Crystal record: Zr3Ti3SiAs2 (P-62m)

The starting structure is a guess, made by putting other elements into another crystal's structure, and relaxing or resizing it with learned potentials.

Method
Our DFT code relaxed the cell in r2SCAN, with our DFT code's soft PAW datasets, plane waves to 500 eV, Gaussian smearing of 0.1 eV. That geometry also served for the hybrid HSE06 (our DFT code). A copy was also relaxed with PBEsol (our DFT code) and the machine-learned potential SevenNet-0.

Computing times, on virtual CPUs of a shared AMD EPYC server
Method | k-points | One run
r2SCAN (our DFT code) | 5×5×8 | 48 s on 1 CPU
r2SCAN (VASP) | 5×5×8 | not given
PBEsol (our DFT code) | 5×5×8 | 28 s on 1 CPU
MS-PBEl (VASP) | 5×5×8 | not given
rSCAN (VASP) | 5×5×8 | not given
HSE06 (our DFT code) | 5×5×8 | 74 s on 4 CPUs
SevenNet-0 | n/a | under 1 s on 1 CPU
PBEsol+DMFT (w2dynamics) | 10×6×6 | not given
One run is the wall time to compute the 9-atom cell from scratch, at fixed geometry with those k-points, plus any analysis of its bands, orbitals and charges, which differs between methods. DMFT's k-points and times are for primitive cells, which can have fewer atoms, and one run covers its bands and all the iterations of its loop.

HSE06 tends to make a metal's bands too wide and its moments too large, so a GGA is often nearer to measurement. The density of states is a broadened average over interpolated bands, and can be 20% or more from the value at the Fermi level itself.

Structure
The crystal is hexagonal (P-62m). Its primitive cell in extended XYZ format, in Å:
9
Lattice="6.9597 0 0 -3.4799 6.0273 0 0 0 3.779" pbc="T T T"
Si 0 0 0
Ti 5.278 0 1.89
Ti 0.841 1.456 1.89
Ti -2.639 4.571 1.89
As 0 4.018 1.89
As 3.48 2.009 1.89
Zr 2.829 0 0
Zr 2.065 3.577 0
Zr -1.415 2.45 0

Properties
Property | r2SCAN | HSE06 | PBEsol | SevenNet-0
Formation energy (eV/atom) | −1.063 | n/a | −1.028 | −0.920
Volume per atom (Å³) | 17.61 | n/a | 17.15 | 17.96
Bulk modulus (GPa) | n/a | n/a | 150 | 123
Density of states at E_F (states/eV per atom) | 0.37 | 0.28 | 0.41 | n/a
Shear modulus (GPa) | n/a | n/a | 90 | 29
Debye temperature from elasticity (K) | n/a | n/a | 480 | 280
Highest phonon at Γ (cm⁻¹) | n/a | n/a | 454 | 337

It has no band gap in r2SCAN, and the states at the Fermi level are mainly Ti d and Zr d. It has none in HSE06 either. Dynamical mean-field theory (PBEsol+DMFT in w2dynamics; U = 3.7 eV and J = 0.57 eV on Ti d; a static U of 2 eV on As p) describes the paramagnet at 600 K. Such results depend on U and J, and some true Mott insulators stay metals. The paramagnet is a Fermi liquid. It has a mass enhancement of 1.1 and no large unscreened d moment.

Stability
At 0 K, PBEsol finds no imaginary vibration in a supercell of 144 atoms.